Relaxed structures from a DFT study of the etch step (*O)2Si(OH)2 + HCOOH(g) → (*O)Si(OCHO)(OH)2 + *OH (HCOOH breaking the Si-O back bond; once the site has reacted with 1 H2O) on α-cristobalite SiO2(101) with 4.9 single silanols per nm²

They can include metastable forms, forms that only their symmetry keeps from distorting, and reference structures, such as a clean host or a free molecule. Many lattices were held, and may come from another functional. Learned potentials proposed many of the starting structures, and made any amorphous part.

A slab (1 C, 20 H, 67 O and 32 Si atoms), relaxed in r2SCAN+rVV10 with the first 40 atoms held:
120
Lattice="12.8567 0 0 -2.0524 12.6918 0 0 0 25" pbc="T T F"
H 7.08 2.814 6
H 3.353 5.987 6
H -0.375 9.16 6
H 8.755 12.333 6
H 1.73 0.184 6.474
H 10.859 3.357 6.474
H 7.132 6.53 6.474
H 3.405 9.703 6.474
O 5.86 1.102 7.332
O 2.133 4.275 7.332
O 11.262 7.448 7.332
O 7.535 10.621 7.332
Si 6.589 2.542 7.355
Si 2.862 5.715 7.355
Si -0.866 8.888 7.355
Si 8.264 12.061 7.355
Si 2.254 0.295 7.843
O 9.267 0.518 7.774
Si 11.383 3.467 7.843
O 5.539 3.691 7.774
Si 7.656 6.64 7.843
O 1.812 6.864 7.774
Si 3.929 9.813 7.843
O 10.941 10.037 7.774
O 0 2.816 7.898
O 9.129 5.989 7.898
O 5.402 9.162 7.898
O 1.675 12.335 7.898
Si 5.232 0.017 8.345
O 2.383 1.84 8.29
Si 1.505 3.19 8.345
O 11.512 5.013 8.29
Si 10.634 6.363 8.345
O 7.785 8.186 8.29
Si 6.907 9.536 8.345
O 4.058 11.358 8.29
O 7.806 2.577 8.414
O 4.078 5.75 8.414
O 0.351 8.923 8.414
O 9.481 12.096 8.414
Si 9.108 1.72 8.845
Si 5.373 4.892 8.848
Si 10.777 11.237 8.849
O 10.408 2.677 8.867
O 6.68 5.841 8.866
Si 1.653 8.065 8.853
O 2.953 9.024 8.864
O -0.774 12.189 8.865
O 1.516 3.872 9.807
O 10.681 7.013 9.82
O 6.922 10.159 9.835
O 5.272 0.612 9.85
O 8.949 1.125 10.344
O 5.138 4.296 10.331
O 10.547 10.653 10.336
O 1.477 7.495 10.354
Si 4.485 0.439 11.247
O 9.094 5.492 11.237
O 1.635 11.72 11.237
O 0.194 2.214 11.311
Si 0.905 3.667 11.282
Si 9.999 6.832 11.266
O 5.534 8.443 11.285
Si 6.237 9.901 11.278
O 3.47 1.692 11.417
O -0.147 4.839 11.627
O 9.042 8.096 11.566
O 5.104 11.015 11.611
H 5.38 11.94 11.557
Si 9.52 1.469 11.82
Si 5.684 4.451 11.844
Si 1.952 7.716 11.889
Si 11.058 10.868 11.855
O 7.167 3.826 11.967
O 10.962 0.807 12.079
O 9.637 3.055 12.073
O 3.417 7.093 12.142
O -0.361 10.158 12.054
O -1.583 12.434 12.182
Si 8.671 4.34 12.285
O 5.772 6.001 12.274
O 2.059 9.29 12.259
Si 1.161 10.624 12.327
Si 12.514 1.125 12.381
O 2.114 3.743 12.361
O 11.136 6.771 12.411
Si 4.976 7.405 12.408
O 7.402 9.999 12.405
O 5.489 0.557 12.522
Si 3.338 2.734 12.66
Si 8.743 9.161 12.747
O 8.479 0.763 12.836
O 4.712 3.589 12.824
Si -0.368 5.955 12.794
O 0.88 6.982 12.843
O 9.99 10.191 12.865
H 3.66 12.456 13.033
O 8.838 4.961 13.772
O 1.353 11.379 13.768
O -0.178 1.673 13.899
O 5.191 8.037 13.886
O 2.943 1.937 14.026
H 3.311 1.05 14.136
H 6.266 2.282 14.082
O 8.411 8.394 14.144
H 0.732 1.837 14.191
H 6.102 8.079 14.206
H 5.388 11.267 14.208
Si 7.879 0.77 14.334
O -0.481 5.295 14.262
H 8.867 7.563 14.324
H 11.723 4.603 14.419
H 8.991 4.294 14.463
H 1.351 10.835 14.56
O 5.01 12.079 14.566
O 6.98 2.052 14.692
O 9.962 2.858 15.176
O 9.161 0.76 15.412
C 10.033 1.741 15.629
H 10.848 1.409 16.284

A slab (1 C, 20 H, 67 O and 32 Si atoms), relaxed in r2SCAN+rVV10 with the first 40 atoms held:
120
Lattice="12.8567 0 0 -2.0524 12.6918 0 0 0 25" pbc="T T F"
H 7.08 2.814 6
H 3.353 5.987 6
H -0.375 9.16 6
H 8.755 12.333 6
H 1.73 0.184 6.474
H 10.859 3.357 6.474
H 7.132 6.53 6.474
H 3.405 9.703 6.474
O 5.86 1.102 7.332
O 2.133 4.275 7.332
O 11.262 7.448 7.332
O 7.535 10.621 7.332
Si 6.589 2.542 7.355
Si 2.862 5.715 7.355
Si -0.866 8.888 7.355
Si 8.264 12.061 7.355
Si 2.254 0.295 7.843
O 9.267 0.518 7.774
Si 11.383 3.467 7.843
O 5.539 3.691 7.774
Si 7.656 6.64 7.843
O 1.812 6.864 7.774
Si 3.929 9.813 7.843
O 10.941 10.037 7.774
O 0 2.816 7.898
O 9.129 5.989 7.898
O 5.402 9.162 7.898
O 1.675 12.335 7.898
Si 5.232 0.017 8.345
O 2.383 1.84 8.29
Si 1.505 3.19 8.345
O 11.512 5.013 8.29
Si 10.634 6.363 8.345
O 7.785 8.186 8.29
Si 6.907 9.536 8.345
O 4.058 11.358 8.29
O 7.806 2.577 8.414
O 4.078 5.75 8.414
O 0.351 8.923 8.414
O 9.481 12.096 8.414
Si 9.111 1.721 8.845
Si 1.649 8.062 8.848
Si 10.775 11.239 8.845
O 10.408 2.681 8.866
Si 5.379 4.892 8.855
O 6.681 5.848 8.864
O 2.949 9.024 8.868
O -0.769 12.184 8.869
O 1.542 3.912 9.778
O 10.677 7.008 9.822
O 6.927 10.165 9.831
O 5.204 0.57 9.884
O 8.962 1.125 10.336
O 1.447 7.448 10.329
O 10.516 10.672 10.332
O 5.215 4.299 10.35
O 0.315 2.123 11.191
Si 0.911 3.626 11.223
O 9.215 5.348 11.228
Si 10.01 6.758 11.263
O 5.515 8.464 11.254
Si 6.273 9.894 11.284
Si 4.56 0.476 11.366
O 3.507 1.691 11.596
O -0.217 4.732 11.568
O 9.004 7.967 11.604
O 1.749 11.745 11.563
O 5.188 11.03 11.686
Si 9.564 1.36 11.819
Si 11.079 10.828 11.837
Si 5.722 4.498 11.88
Si 1.956 7.609 11.855
O -0.33 10.109 11.911
H 5.577 11.911 11.868
O 11.062 0.796 11.997
O 7.193 3.872 12.112
O 3.434 7.003 12.052
O 9.622 2.93 12.196
O -1.537 12.374 12.249
Si 12.603 1.106 12.326
O 2.085 3.805 12.314
Si 8.737 4.271 12.345
O 5.842 6.061 12.258
O 2.057 9.176 12.25
O 11.167 6.758 12.397
Si 4.965 7.414 12.366
O 7.457 9.934 12.389
Si 1.157 10.502 12.391
O 5.695 0.642 12.516
O 8.575 0.481 12.749
Si 3.32 2.852 12.734
Si -0.389 5.854 12.729
O 4.679 3.723 12.842
O 0.91 6.82 12.811
Si 8.776 9.084 12.757
O 10.052 10.083 12.839
H 4.906 11.16 13.594
H 8.759 0.486 13.716
O -0.052 1.809 13.779
O 8.954 4.905 13.835
O 5.058 8.062 13.848
O 1.14 10.931 13.983
Si 5.92 0.354 14.095
H 0.869 1.854 14.096
O -0.743 5.13 14.145
O 2.839 2.242 14.155
H 9.871 4.889 14.15
H 5.935 8.215 14.219
O 8.462 8.368 14.183
H -0.364 4.256 14.305
H 8.804 7.478 14.323
O 4.654 11.675 14.38
H 3.438 1.588 14.588
H 1.061 10.196 14.6
H 1.916 12.24 14.711
O 6.62 1.704 14.768
O 4.505 0.349 14.907
O 8.788 1.292 15.247
C 7.79 1.967 15.334
H 7.751 2.908 15.899

A slab (1 C, 20 H, 67 O and 32 Si atoms), relaxed in r2SCAN+rVV10 with the first 40 atoms held:
120
Lattice="12.8567 0 0 -2.0524 12.6918 0 0 0 25" pbc="T T F"
H 7.08 2.814 6
H 3.353 5.987 6
H -0.375 9.16 6
H 8.755 12.333 6
H 1.73 0.184 6.474
H 10.859 3.357 6.474
H 7.132 6.53 6.474
H 3.405 9.703 6.474
O 5.86 1.102 7.332
O 2.133 4.275 7.332
O 11.262 7.448 7.332
O 7.535 10.621 7.332
Si 6.589 2.542 7.355
Si 2.862 5.715 7.355
Si -0.866 8.888 7.355
Si 8.264 12.061 7.355
Si 2.254 0.294 7.843
O 9.266 0.518 7.774
Si 11.383 3.467 7.843
O 5.539 3.691 7.774
Si 7.656 6.64 7.843
O 1.812 6.864 7.774
Si 3.929 9.813 7.843
O 10.942 10.037 7.774
O 0 2.816 7.898
O 9.129 5.989 7.898
O 5.402 9.162 7.898
O 1.675 12.335 7.898
Si 5.232 0.017 8.345
O 2.383 1.84 8.29
Si 1.505 3.19 8.345
O 11.512 5.013 8.29
Si 10.634 6.363 8.345
O 7.785 8.186 8.29
Si 6.907 9.536 8.345
O 4.058 11.358 8.29
O 7.806 2.577 8.414
O 4.078 5.75 8.414
O 0.351 8.923 8.414
O 9.48 12.096 8.414
Si 9.105 1.714 8.846
Si 10.781 11.241 8.844
O 10.404 2.675 8.867
Si 5.38 4.893 8.855
O 6.683 5.848 8.864
Si 1.649 8.065 8.85
O 2.955 9.017 8.868
O -0.773 12.194 8.865
O 5.252 0.648 9.831
O 1.54 3.891 9.798
O 10.655 6.994 9.831
O 6.916 10.153 9.838
O 8.941 1.08 10.332
O 1.421 7.493 10.343
O 10.585 10.661 10.337
O 5.216 4.32 10.356
O 0.105 2.251 11.207
Si 0.868 3.676 11.241
Si 4.514 0.512 11.261
Si 9.993 6.883 11.29
Si 6.255 9.963 11.306
O 1.723 11.762 11.311
O 3.432 1.725 11.413
O 9.103 5.537 11.39
O 5.568 8.505 11.404
O -0.168 4.876 11.561
O 9.061 8.165 11.568
O 5.11 11.059 11.616
H 5.336 11.998 11.607
Si 9.52 1.44 11.799
Si -1.729 10.925 11.837
Si 5.679 4.512 11.899
Si 1.958 7.696 11.857
O 9.635 3.04 11.959
O 3.419 7.043 12.008
O 10.966 0.794 12.077
O 7.159 3.891 12.145
O -0.295 10.221 12.056
O -1.535 12.5 12.133
O 2.084 9.263 12.24
Si 12.518 1.163 12.322
Si 8.7 4.302 12.344
O 5.779 6.063 12.32
O 5.573 0.771 12.44
O 2.01 3.712 12.388
O 11.16 6.865 12.414
Si 4.929 7.437 12.446
O 7.463 10.099 12.391
Si 1.242 10.633 12.357
Si 3.307 2.771 12.654
Si -0.38 5.978 12.732
Si 8.797 9.258 12.734
O 4.615 3.705 12.811
O 0.911 6.943 12.846
O 8.492 0.794 12.868
O 10.059 10.266 12.857
H 5.802 0.182 13.183
O -0.111 1.778 13.81
O 1.45 11.306 13.831
O 8.957 4.621 13.932
O 2.927 1.992 14.04
O 4.886 7.999 13.954
H 0.811 1.763 14.116
O -0.758 5.24 14.139
H 9.886 4.771 14.173
O 8.515 8.545 14.168
H 3.479 1.244 14.293
H 5.544 8.605 14.32
Si 8.155 0.65 14.441
H -0.242 4.465 14.389
H 9.105 7.842 14.452
H 1.471 10.714 14.586
O 4.672 12.594 14.646
H 8.427 2.892 14.823
H 4.816 11.64 14.822
O 7.26 12.313 15.104
O 8.238 2.034 15.235
O 6.078 10.389 15.192
C 7.112 11.013 15.324
H 8.047 10.544 15.651
